Relaxed point defects in MoO3 (Pnma)

Each is one defect in a periodic cell, named by the atoms that it adds and removes. Nearby atoms may have rearranged, and its site needn't be the most stable one. Unless it was free, the lattice is the bulk crystal's, which may come from another functional.

One interstitial Cu atom (CuMo32O96, charge +1), loosely relaxed in HSE06:
129
Lattice="0 7.3546 -7.8132 0 -7.3546 -7.8132 -13.7656 0 0" pbc="T T T"
Mo -5.418 0.902 -14.006
O -1.253 -0.917 -13.75
O -3.786 0.92 -13.813
O -5.932 -0.925 -13.698
O -12.645 0.91 -13.594
O -7.704 0.924 -13.644
O -9.887 -0.891 -13.51
Mo -8.252 -0.923 -13.343
Mo -1.457 -0.92 -12.047
Mo -1.466 2.758 -12.035
O -3.091 -0.921 -11.878
O -5.614 -2.741 -11.804
O -5.631 0.924 -11.798
O -3.097 2.759 -11.83
O -0.941 -2.757 -11.734
O -12.899 -0.918 -11.676
O -0.936 0.917 -11.725
O -12.922 2.757 -11.694
O -8.045 -0.913 -11.643
O -10.781 0.954 -11.591
O -8.095 2.762 -11.615
O -10.763 -2.771 -11.544
Mo -12.399 -2.762 -11.381
Mo -12.41 0.922 -11.361
Mo -5.403 -2.739 -10.105
Mo -5.428 0.927 -10.095
Mo -5.428 4.589 -10.094
O -3.769 -2.741 -9.93
O -3.795 0.929 -9.916
O -3.795 4.586 -9.919
O -5.921 -4.597 -9.814
O -1.291 -4.593 -9.844
O -7.705 -2.752 -9.776
O -5.933 -0.911 -9.779
O -1.275 -0.909 -9.838
O -5.964 2.758 -9.781
O -1.236 2.762 -9.831
O -12.619 -2.796 -9.678
O -12.57 0.922 -9.657
O -7.757 0.924 -9.739
O -12.572 4.594 -9.658
O -7.757 4.593 -9.731
O -9.812 -4.597 -9.607
O -9.881 -0.928 -9.632
O -9.9 2.758 -9.585
Mo -8.133 -4.597 -9.486
Mo -8.248 -0.915 -9.442
Mo -8.266 2.758 -9.405
Mo -1.492 -4.596 -8.146
Mo -1.486 -0.894 -8.138
Mo -1.465 2.759 -8.132
Mo -1.485 6.41 -8.138
O -3.128 -4.599 -7.952
O -3.12 -0.894 -7.96
O -3.101 2.756 -7.979
O -3.12 6.412 -7.96
O -5.609 -6.431 -7.895
O -5.605 -2.763 -7.896
O -5.643 0.931 -7.892
O -5.639 4.585 -7.893
O -0.963 -6.451 -7.835
O -7.912 -4.6 -7.79
O -0.965 -2.742 -7.828
O -12.941 -0.916 -7.794
O -0.942 0.928 -7.818
O -12.872 2.758 -7.771
O -0.943 4.589 -7.812
O -12.94 6.431 -7.795
O -10.821 -6.503 -7.687
O -13.077 -4.596 -7.743
Cu -10.565 -4.596 -7.736
O -10.821 -2.69 -7.69
O -8.062 -0.941 -7.738
O -8.066 2.753 -7.704
O -8.062 6.463 -7.737
O -10.749 0.89 -7.638
O -10.748 4.625 -7.641
Mo -12.509 -6.463 -7.474
Mo -12.508 -2.73 -7.473
Mo -12.383 0.926 -7.467
Mo -12.382 4.59 -7.467
Mo -5.418 -2.742 -6.193
Mo -5.426 0.929 -6.192
Mo -5.426 4.587 -6.192
O -3.786 -2.76 -5.996
O -3.791 0.939 -6.029
O -3.791 4.577 -6.024
O -5.965 -4.597 -5.868
O -1.304 -4.601 -5.925
O -5.931 -0.914 -5.885
O -1.253 -0.914 -5.937
O -5.954 2.758 -5.865
O -1.25 2.754 -5.941
O -9.779 -4.594 -5.839
O -7.702 -2.762 -5.839
O -12.641 -2.747 -5.78
O -12.588 0.903 -5.767
O -7.762 0.916 -5.841
O -12.585 4.615 -5.767
O -7.763 4.6 -5.85
O -9.886 -0.949 -5.698
O -9.908 2.758 -5.694
Mo -8.136 -4.596 -5.496
Mo -8.251 -0.916 -5.529
Mo -8.272 2.758 -5.539
Mo -1.457 -0.917 -4.234
Mo -1.457 2.758 -4.239
O -3.091 -0.922 -4.064
O -3.092 2.759 -4.069
O -5.635 -2.763 -3.983
O -5.61 0.902 -3.991
O -0.934 -2.755 -3.918
O -12.899 -0.919 -3.863
O -0.942 0.919 -3.915
O -12.907 2.757 -3.906
O -10.782 -2.795 -3.777
O -8.044 -0.932 -3.829
O -8.045 2.761 -3.837
O -10.762 0.931 -3.735
Mo -12.398 0.924 -3.568
Mo -12.411 -2.761 -3.549
Mo -5.403 0.9 -2.292
O -3.769 0.901 -2.113
O -5.933 -0.927 -1.966
O -1.274 -0.938 -2.024
O -7.705 0.913 -1.97
O -12.615 0.959 -1.864
O -9.881 -0.909 -1.818
Mo -8.248 -0.923 -1.628

One interstitial Cu atom (CuMo32O96, atomic moments summing to 0.9 μB), loosely relaxed in HSE06:
129
Lattice="0 7.3546 -7.8132 0 -7.3546 -7.8132 -13.7656 0 0" pbc="T T T"
O -6.028 -0.944 -13.752
O -1.19 -0.915 -13.751
Mo -5.48 0.903 -13.82
O -3.837 0.89 -13.721
O -12.516 0.916 -13.595
O -7.842 0.913 -13.638
O -9.974 -0.933 -13.527
Mo -8.337 -0.924 -13.356
Mo -1.386 -0.923 -12.046
Mo -1.381 2.757 -12.041
O -3.018 -0.945 -11.861
O -3.017 2.758 -11.877
O -5.707 -2.736 -11.827
O -5.704 0.845 -11.792
O -0.871 -2.763 -11.739
O -12.84 -0.922 -11.704
O -8.131 -0.943 -11.654
O -0.879 0.912 -11.725
O -12.843 2.757 -11.698
O -10.694 -2.767 -11.575
O -10.697 0.924 -11.564
O -8.166 2.762 -11.64
Mo -12.327 -2.76 -11.391
Mo -12.331 0.918 -11.386
Mo -5.537 -2.714 -10.116
Mo -5.468 0.929 -10.03
Mo -5.466 4.589 -10.028
O -3.897 -2.738 -9.921
O -3.829 0.919 -9.926
O -5.999 2.757 -9.886
O -3.827 4.596 -9.93
O -6.026 -4.596 -9.832
O -1.137 -4.595 -9.844
O -7.81 -2.76 -9.751
O -6.033 -0.93 -9.783
O -1.188 -0.932 -9.839
O -7.834 0.919 -9.762
O -1.193 2.76 -9.845
O -7.832 4.598 -9.755
O -12.521 -2.759 -9.687
O -12.535 0.915 -9.684
O -12.535 4.599 -9.684
O -9.966 -4.596 -9.614
O -9.974 -0.922 -9.631
O -9.981 2.759 -9.606
Mo -8.343 2.759 -9.458
Mo -8.329 -4.596 -9.442
Mo -8.337 -0.911 -9.449
Mo -1.264 -4.598 -8.147
Mo -1.387 -0.918 -8.137
Mo -1.402 2.757 -8.143
Mo -1.386 6.432 -8.137
Cu -4.799 -4.593 -8.017
O -3.02 -0.949 -7.959
O -3.037 2.755 -7.973
O -3.019 6.467 -7.959
O -2.917 -4.603 -7.925
O -5.681 0.944 -7.938
O -5.677 4.574 -7.938
O -5.686 -6.367 -7.801
O -0.833 -6.44 -7.83
O -12.841 -4.597 -7.794
O -5.687 -2.828 -7.8
O -0.836 -2.756 -7.824
O -12.831 -0.914 -7.794
O -0.89 0.918 -7.831
O -12.853 2.758 -7.804
O -8.117 2.757 -7.759
O -0.892 4.596 -7.827
O -12.831 6.427 -7.795
O -10.678 -6.444 -7.664
O -8.114 -4.599 -7.741
O -10.679 -2.749 -7.664
O -8.147 -0.917 -7.748
O -10.694 0.929 -7.66
O -10.693 4.589 -7.661
O -8.146 6.44 -7.748
Mo -12.312 -6.454 -7.482
Mo -12.312 -2.741 -7.482
Mo -12.327 0.927 -7.485
Mo -12.326 4.588 -7.485
Mo -5.499 0.923 -6.203
Mo -5.499 4.592 -6.201
Mo -5.479 -2.742 -6.002
O -3.865 0.919 -6.025
O -1.208 2.753 -5.95
O -3.865 4.596 -6.02
O -1.154 -4.602 -5.924
O -3.836 -2.73 -5.908
O -6.028 -0.893 -5.939
O -1.19 -0.92 -5.938
O -7.818 0.926 -5.864
O -6.018 2.758 -5.915
O -7.818 4.592 -5.87
O -6.033 -4.598 -5.763
O -12.515 -2.756 -5.781
O -7.843 -2.75 -5.831
O -12.533 0.927 -5.783
O -12.533 4.588 -5.783
O -9.972 -4.596 -5.731
O -9.974 -0.905 -5.713
O -9.963 2.759 -5.726
Mo -8.337 -4.596 -5.531
Mo -8.337 -0.915 -5.543
Mo -8.327 2.759 -5.547
Mo -1.386 -0.918 -4.234
Mo -1.38 2.757 -4.246
O -5.705 -2.685 -3.98
O -3.018 -0.9 -4.048
O -5.703 0.899 -4.016
O -3.01 2.758 -4.032
O -0.877 -2.753 -3.917
O -12.84 -0.918 -3.891
O -0.872 0.922 -3.922
O -12.846 2.757 -3.893
O -8.131 -0.9 -3.84
O -10.693 0.929 -3.763
O -8.129 2.761 -3.842
O -10.697 -2.762 -3.75
Mo -12.331 -2.758 -3.573
Mo -12.326 0.92 -3.578
Mo -5.536 0.876 -2.305
O -3.896 0.899 -2.107
O -6.032 -0.906 -1.97
O -1.187 -0.917 -2.026
O -12.519 0.919 -1.873
O -7.81 0.923 -1.944
O -9.973 -0.916 -1.818
Mo -8.337 -0.926 -1.636

One interstitial Cu atom (CuMo32O96, charge -1), loosely relaxed in HSE06:
129
Lattice="0 7.3546 -7.8132 0 -7.3546 -7.8132 -13.7656 0 0" pbc="T T T"
O -6.062 -0.933 -13.783
O -1.188 -0.916 -13.746
O -7.852 0.906 -13.667
O -3.865 0.884 -13.733
O -9.986 -0.93 -13.556
O -12.507 0.914 -13.597
Mo -5.506 0.885 -13.541
Mo -8.344 -0.932 -13.383
Mo -1.386 -0.925 -12.039
Mo -1.38 2.75 -12.034
O -3.014 2.741 -11.878
O -5.701 -2.691 -11.838
O -3.014 -0.937 -11.849
O -5.664 0.836 -11.786
O -0.862 -2.762 -11.737
O -12.832 -0.925 -11.709
O -8.141 -0.938 -11.681
O -0.871 0.907 -11.717
O -8.166 2.739 -11.669
O -12.837 2.75 -11.695
O -10.688 -2.766 -11.587
O -10.692 0.919 -11.569
Mo -12.318 -2.762 -11.397
Mo -12.323 0.912 -11.388
Mo -5.543 -2.744 -10.116
Mo -5.479 4.57 -10.026
O -6.079 -4.576 -9.899
O -3.901 -2.778 -9.906
O -3.837 4.579 -9.922
O -1.13 -4.596 -9.848
O -7.841 -2.76 -9.773
O -6.046 -0.95 -9.751
O -1.183 -0.935 -9.833
O -7.831 0.906 -9.762
O -3.825 0.906 -9.822
O -6.012 2.741 -9.839
O -1.196 2.754 -9.837
O -7.847 4.58 -9.784
O -12.51 -2.76 -9.69
O -9.976 -0.918 -9.652
O -12.527 0.908 -9.684
Mo -5.458 0.913 -9.651
O -12.528 4.595 -9.685
O -9.968 -4.598 -9.645
O -9.978 2.743 -9.632
Mo -8.325 -4.615 -9.47
Mo -8.336 -0.925 -9.461
Mo -8.335 2.749 -9.476
Mo -1.25 -4.6 -8.147
Mo -1.381 -0.925 -8.127
Mo -1.4 2.753 -8.132
Mo -1.382 6.427 -8.132
O -5.677 -6.39 -7.977
O -3.03 2.757 -7.95
O -3.012 6.458 -7.958
Cu -4.765 -4.648 -7.897
O -2.902 -4.584 -7.915
O -3.01 -0.968 -7.94
O -5.682 4.58 -7.949
O -0.826 -6.445 -7.828
O -12.827 -4.602 -7.797
O -8.129 -4.612 -7.769
O -5.686 -2.86 -7.809
O -0.816 -2.757 -7.82
O -12.82 -0.917 -7.794
O -8.155 -0.926 -7.759
O -5.64 0.928 -7.848
O -0.886 0.913 -7.825
O -8.121 2.746 -7.776
O -12.844 2.752 -7.809
O -0.883 4.592 -7.821
O -12.823 6.423 -7.795
O -8.156 6.428 -7.78
O -10.674 -6.451 -7.678
O -10.671 -2.752 -7.673
O -10.687 0.925 -7.666
O -10.688 4.583 -7.669
Mo -12.305 -6.459 -7.487
Mo -12.302 -2.746 -7.485
Mo -12.318 0.923 -7.489
Mo -12.318 4.583 -7.49
Mo -5.503 4.585 -6.197
Mo -5.489 -2.724 -6.003
O -3.865 4.598 -6.018
O -1.138 -4.608 -5.917
O -7.866 -2.763 -5.859
O -3.842 -2.712 -5.897
O -6.031 -0.927 -5.91
O -1.179 -0.928 -5.932
O -7.845 0.918 -5.863
Mo -5.446 0.93 -5.855
O -3.808 0.917 -5.923
O -6.023 2.793 -5.908
O -1.19 2.751 -5.946
O -7.845 4.593 -5.898
O -9.98 -4.609 -5.754
O -6.054 -4.617 -5.817
O -12.506 -2.763 -5.783
O -12.527 0.925 -5.785
O -9.978 2.756 -5.761
O -12.527 4.582 -5.787
O -9.987 -0.912 -5.731
Mo -8.34 -4.601 -5.56
Mo -8.345 -0.918 -5.564
Mo -8.338 2.753 -5.574
Mo -1.379 -0.926 -4.225
Mo -1.373 2.756 -4.24
O -5.72 -2.756 -3.99
O -3.006 -0.925 -4.036
O -5.69 0.903 -3.971
O -2.999 2.775 -4.03
O -0.867 -2.762 -3.911
O -12.829 -0.924 -3.894
O -8.144 -0.927 -3.865
O -0.869 0.918 -3.92
O -12.836 2.754 -3.894
O -8.161 2.769 -3.875
O -10.693 -2.776 -3.758
O -10.688 0.924 -3.769
Mo -12.324 -2.764 -3.576
Mo -12.319 0.915 -3.583
Mo -5.466 0.87 -2.061
O -3.818 0.884 -2.113
O -6.035 -0.951 -2.026
O -1.174 -0.924 -2.023
O -7.869 0.905 -1.978
O -12.514 0.913 -1.877
O -9.983 -0.94 -1.846
Mo -8.342 -0.932 -1.667

One interstitial Al atom (AlMo32O96, charge +3), loosely relaxed in r2SCAN+rVV10:
129
Lattice="0 7.3546 -7.8132 0 -7.3546 -7.8132 -13.7656 0 0" pbc="T T T"
Mo -5.374 0.883 -13.98
O -1.26 -0.913 -13.764
O -3.723 0.918 -13.808
O -5.923 -0.932 -13.661
O -9.946 -0.83 -13.571
O -12.635 0.914 -13.61
O -7.698 0.931 -13.647
Mo -8.297 -0.912 -13.365
Mo -1.48 -0.922 -12.034
Mo -1.489 2.758 -12.019
O -3.135 -0.919 -11.864
O -5.606 -2.765 -11.788
O -5.619 0.943 -11.795
O -3.142 2.757 -11.839
O -0.944 -2.756 -11.725
O -12.884 -0.909 -11.706
O -0.937 0.918 -11.713
O -12.904 2.758 -11.702
O -10.699 -2.752 -11.562
O -8.095 -0.914 -11.642
O -10.729 0.955 -11.615
O -8.102 2.762 -11.589
Mo -12.36 -2.757 -11.41
Mo -12.378 0.923 -11.368
Mo -5.353 -2.733 -10.068
Mo -5.382 0.932 -10.068
Mo -5.382 4.583 -10.068
O -3.701 -2.755 -9.912
O -3.73 0.944 -9.911
O -3.729 4.571 -9.91
O -5.946 -4.597 -9.759
O -1.292 -4.594 -9.834
O -7.726 -2.749 -9.803
O -5.913 -0.909 -9.771
O -1.272 -0.914 -9.83
O -5.965 2.758 -9.751
O -1.24 2.761 -9.83
Mo -8.139 -4.597 -9.748
O -12.615 -2.773 -9.69
O -7.791 0.93 -9.746
O -7.79 4.587 -9.74
O -9.877 -4.596 -9.636
O -9.95 -0.949 -9.59
O -12.542 0.914 -9.641
O -9.955 2.757 -9.599
O -12.542 4.604 -9.642
Mo -8.292 -0.906 -9.454
Mo -8.304 2.758 -9.421
Mo -1.52 -4.596 -8.119
Mo -1.532 -0.877 -8.115
Mo -1.495 2.759 -8.112
Mo -1.532 6.393 -8.115
O -3.186 -0.894 -7.969
O -3.15 2.759 -7.97
O -3.186 6.408 -7.969
O -5.6 -6.446 -7.891
O -8.164 -4.598 -7.853
O -3.175 -4.594 -7.944
O -5.601 -2.748 -7.892
O -5.633 0.927 -7.881
O -5.633 4.589 -7.882
O -0.934 -6.453 -7.812
O -13.039 -4.596 -7.786
O -0.933 -2.739 -7.809
O -12.841 -0.933 -7.814
O -0.94 0.92 -7.807
O -12.843 2.759 -7.788
O -0.941 4.597 -7.804
O -12.844 6.45 -7.814
O -10.826 -6.142 -7.723
Al -9.964 -4.598 -7.727
O -10.826 -3.052 -7.724
O -8.045 -0.956 -7.733
O -8.084 2.755 -7.681
O -8.045 6.478 -7.733
O -10.656 0.935 -7.63
O -10.657 4.583 -7.629
Mo -12.553 -6.458 -7.503
Mo -12.552 -2.734 -7.503
Mo -12.315 0.942 -7.492
Mo -12.316 4.576 -7.492
Mo -5.374 -2.722 -6.168
Mo -5.377 0.936 -6.16
Mo -5.376 4.58 -6.161
O -3.723 -2.756 -5.996
O -1.26 -0.92 -5.951
O -3.723 0.941 -6.016
O -1.248 2.756 -5.951
O -3.722 4.575 -6.017
O -9.778 -4.597 -5.884
O -5.983 -4.596 -5.882
O -1.289 -4.598 -5.935
O -7.816 0.926 -5.852
O -7.817 4.591 -5.857
O -12.633 -2.751 -5.797
O -7.698 -2.769 -5.838
O -9.946 -1.008 -5.757
O -5.923 -0.907 -5.848
O -12.57 0.899 -5.78
O -5.95 2.758 -5.848
O -12.571 4.619 -5.78
O -9.986 2.758 -5.703
Mo -8.333 2.758 -5.655
Mo -8.297 -0.927 -5.552
Mo -8.072 -4.596 -5.475
Mo -1.48 -0.915 -4.221
Mo -1.478 2.758 -4.227
O -3.135 -0.918 -4.051
O -3.134 2.757 -4.061
O -5.619 -2.782 -3.981
O -5.605 0.926 -3.976
O -0.937 -2.755 -3.904
O -12.884 -0.928 -3.893
O -0.944 0.919 -3.908
O -12.877 2.758 -3.923
O -10.729 -2.792 -3.8
O -8.096 -0.928 -3.828
O -8.057 2.76 -3.846
O -10.699 0.915 -3.747
Mo -12.378 -2.76 -3.556
Mo -12.361 0.92 -3.596
Mo -5.353 0.894 -2.255
O -3.7 0.917 -2.099
O -5.913 -0.93 -1.958
O -1.273 -0.929 -2.017
O -7.726 0.911 -1.994
O -12.614 0.935 -1.876
O -9.949 -0.89 -1.776
Mo -8.292 -0.931 -1.64

One interstitial Al atom (AlMo32O96, charge +1), loosely relaxed in r2SCAN+rVV10:
129
Lattice="0 7.3546 -7.8132 0 -7.3546 -7.8132 -13.7656 0 0" pbc="T T T"
O -5.948 -0.946 -13.74
O -1.229 -0.924 -13.736
O -3.692 0.811 -13.714
O -7.827 0.931 -13.699
O -10.017 -0.914 -13.557
Mo -5.344 0.823 -13.62
O -12.554 0.926 -13.599
Mo -8.362 -0.909 -13.426
Mo -1.444 -0.922 -12.011
Mo -1.454 2.758 -12.013
O -5.63 -2.788 -11.795
O -3.102 -0.938 -11.832
O -5.62 0.919 -11.805
O -3.115 2.757 -11.844
O -0.911 -2.76 -11.706
O -12.853 -0.919 -11.724
O -8.101 -0.917 -11.702
O -0.921 0.919 -11.71
O -12.868 2.758 -11.718
O -8.173 2.759 -11.673
O -10.668 -2.783 -11.586
O -10.668 0.941 -11.598
Mo -12.329 -2.758 -11.418
Mo -12.326 0.923 -11.418
Mo -5.379 -2.681 -10.03
O -3.728 -2.666 -9.907
O -3.73 0.931 -9.875
O -3.729 4.585 -9.872
O -1.255 -4.594 -9.815
O -7.859 -2.772 -9.842
O -5.968 -0.923 -9.812
O -1.225 -0.92 -9.828
O -7.817 0.926 -9.798
Mo -5.38 0.945 -9.836
O -5.95 2.758 -9.843
O -1.229 2.761 -9.837
O -7.817 4.59 -9.794
Mo -5.379 4.571 -9.827
Mo -8.435 -4.597 -9.691
O -5.934 -4.598 -9.701
O -12.554 -2.755 -9.694
O -10.011 -0.902 -9.679
O -12.544 0.916 -9.693
O -12.545 4.601 -9.694
O -10.08 -4.598 -9.601
O -10.018 2.758 -9.629
Mo -8.358 -0.911 -9.519
Mo -8.364 2.758 -9.505
Mo -1.484 -4.596 -8.096
Mo -1.454 -0.916 -8.105
Mo -1.444 2.759 -8.112
Mo -1.454 6.431 -8.105
O -7.939 -4.598 -7.885
O -3.153 -4.594 -7.925
O -3.112 -0.892 -7.936
O -5.612 0.938 -7.91
O -3.103 2.759 -7.938
O -5.611 4.577 -7.907
O -3.112 6.405 -7.934
O -0.943 -6.431 -7.8
O -5.634 -6.304 -7.842
O -12.878 -4.596 -7.82
Al -6.109 -4.596 -7.847
O -5.635 -2.889 -7.845
O -0.942 -2.761 -7.796
O -12.869 -0.923 -7.81
O -8.121 -0.932 -7.791
O -0.911 0.924 -7.806
O -12.852 2.758 -7.815
O -8.105 2.756 -7.77
O -0.911 4.593 -7.801
O -12.869 6.438 -7.81
O -8.12 6.45 -7.79
O -10.68 -6.439 -7.689
O -10.68 -2.754 -7.69
O -10.669 0.906 -7.686
O -10.669 4.61 -7.686
Mo -12.338 -6.433 -7.51
Mo -12.338 -2.76 -7.51
Mo -12.327 0.916 -7.511
Mo -12.327 4.6 -7.51
Mo -5.393 0.95 -6.076
Mo -5.391 4.566 -6.069
O -5.954 -4.596 -5.993
O -3.743 0.949 -5.973
O -3.741 4.566 -5.971
O -1.241 -4.599 -5.926
O -7.826 -2.77 -5.889
O -3.694 -2.648 -5.902
O -5.951 -0.893 -5.928
O -1.229 -0.909 -5.923
O -7.825 0.927 -5.894
O -5.988 2.757 -5.928
O -1.236 2.756 -5.922
O -7.825 4.589 -5.897
O -10.014 -4.597 -5.815
O -12.553 -2.765 -5.785
Mo -5.346 -2.661 -5.802
O -12.544 0.923 -5.785
O -10.01 2.758 -5.8
O -12.543 4.593 -5.785
O -10.017 -0.926 -5.745
Mo -8.36 2.758 -5.656
Mo -8.371 -4.597 -5.584
Mo -8.362 -0.93 -5.613
Mo -1.444 -0.915 -4.198
Mo -1.447 2.758 -4.199
O -5.619 -2.757 -3.99
O -3.102 -0.898 -4.02
O -5.63 0.947 -3.983
O -3.106 2.755 -4.01
O -0.922 -2.757 -3.901
O -12.852 -0.919 -3.911
O -8.101 -0.924 -3.888
O -0.91 0.922 -3.888
O -12.867 2.758 -3.902
O -8.156 2.758 -3.87
O -10.668 -2.778 -3.783
O -10.668 0.945 -3.774
Mo -12.326 -2.761 -3.605
Mo -12.329 0.919 -3.604
Mo -5.38 0.842 -2.22
O -3.729 0.827 -2.093
O -5.968 -0.916 -1.996
O -1.226 -0.923 -2.015
O -7.857 0.932 -2.031
O -10.01 -0.936 -1.865
O -12.554 0.917 -1.88
Mo -8.357 -0.927 -1.705

One interstitial Al atom (AlMo32O96, atomic moments summing to 0.9 μB), loosely relaxed in r2SCAN+rVV10:
129
Lattice="0 7.3546 -7.8132 0 -7.3546 -7.8132 -13.7656 0 0" pbc="T T T"
O -5.933 -0.937 -13.734
O -1.228 -0.924 -13.735
O -3.699 0.831 -13.709
O -7.803 0.931 -13.685
O -10.019 -0.921 -13.561
Mo -5.355 0.835 -13.612
O -12.553 0.925 -13.604
Mo -8.36 -0.916 -13.437
Mo -1.446 -0.922 -12.009
Mo -1.453 2.758 -12.011
O -5.628 -2.782 -11.778
O -3.102 -0.933 -11.83
O -5.615 0.924 -11.794
O -3.11 2.757 -11.837
O -0.914 -2.76 -11.706
O -12.855 -0.918 -11.729
O -8.11 -0.889 -11.691
O -0.922 0.919 -11.709
O -12.867 2.757 -11.724
O -8.173 2.76 -11.701
O -10.669 -2.772 -11.597
O -10.668 0.94 -11.603
Mo -12.326 -2.757 -11.424
Mo -12.323 0.922 -11.425
Mo -5.387 -2.683 -10.009
O -3.73 -2.678 -9.891
O -3.733 0.932 -9.859
O -3.732 4.584 -9.857
Mo -8.445 -4.596 -9.803
O -1.244 -4.594 -9.819
O -7.825 -2.745 -9.805
O -5.949 -0.919 -9.799
O -1.227 -0.92 -9.828
O -7.79 0.931 -9.774
Mo -5.388 0.944 -9.822
O -5.947 2.759 -9.833
O -1.227 2.76 -9.835
O -7.79 4.586 -9.769
Mo -5.387 4.573 -9.814
O -5.947 -4.598 -9.707
O -12.552 -2.754 -9.699
O -10.012 -0.914 -9.68
O -12.546 0.916 -9.699
O -10.015 2.758 -9.659
O -12.547 4.599 -9.7
O -10.09 -4.597 -9.65
Mo -8.359 2.758 -9.552
Mo -8.354 -0.922 -9.531
Mo -1.474 -4.596 -8.097
Mo -1.454 -0.917 -8.103
Mo -1.445 2.758 -8.108
Mo -1.453 6.432 -8.103
O -7.968 -4.598 -7.878
Al -6.177 -4.597 -7.852
O -3.138 -4.595 -7.926
O -3.11 -0.895 -7.927
O -5.61 0.941 -7.895
O -3.102 2.759 -7.933
O -5.609 4.575 -7.892
O -3.109 6.408 -7.926
O -0.938 -6.433 -7.801
O -5.631 -6.292 -7.841
O -12.87 -4.597 -7.824
O -5.631 -2.901 -7.844
O -0.938 -2.76 -7.796
O -12.869 -0.922 -7.815
O -8.127 -0.915 -7.78
O -0.914 0.923 -7.805
O -12.854 2.758 -7.821
O -8.126 2.757 -7.77
O -0.913 4.593 -7.8
O -12.869 6.437 -7.815
O -8.127 6.434 -7.78
O -10.676 -6.444 -7.694
O -10.676 -2.749 -7.695
O -10.67 0.909 -7.695
O -10.671 4.608 -7.696
Mo -12.33 -6.434 -7.518
Mo -12.33 -2.76 -7.517
Mo -12.326 0.916 -7.518
Mo -12.326 4.599 -7.517
Mo -5.406 0.948 -6.057
O -5.953 -4.596 -5.989
O -3.751 0.95 -5.954
Mo -5.404 4.567 -6.049
O -3.75 4.564 -5.951
O -1.239 -4.599 -5.925
O -7.802 -2.769 -5.875
O -3.701 -2.669 -5.898
O -5.935 -0.901 -5.923
O -1.228 -0.91 -5.922
O -5.984 2.757 -5.92
O -1.235 2.755 -5.921
O -10.027 -4.597 -5.833
O -12.552 -2.764 -5.79
Mo -5.356 -2.673 -5.795
O -12.547 0.922 -5.791
O -7.8 0.907 -5.847
O -10.04 2.758 -5.814
Mo -8.387 2.758 -5.752
O -12.546 4.594 -5.791
O -7.8 4.61 -5.85
O -10.019 -0.917 -5.748
Mo -8.377 -4.596 -5.639
Mo -8.36 -0.922 -5.624
Mo -1.446 -0.916 -4.196
Mo -1.447 2.757 -4.196
O -5.613 -2.761 -3.98
O -3.102 -0.903 -4.018
O -5.628 0.942 -3.967
O -3.103 2.755 -4.006
O -0.923 -2.757 -3.9
O -8.11 -0.951 -3.878
O -12.855 -0.92 -3.916
O -0.913 0.921 -3.889
O -12.865 2.757 -3.907
O -8.188 2.759 -3.872
O -10.668 -2.777 -3.789
O -10.669 0.934 -3.785
Mo -12.323 -2.76 -3.612
Mo -12.325 0.918 -3.611
Mo -5.388 0.845 -2.2
O -3.731 0.839 -2.078
O -5.95 -0.919 -1.983
O -1.228 -0.924 -2.014
O -7.825 0.906 -1.995
O -10.012 -0.925 -1.867
O -12.552 0.914 -1.885
Mo -8.354 -0.915 -1.717
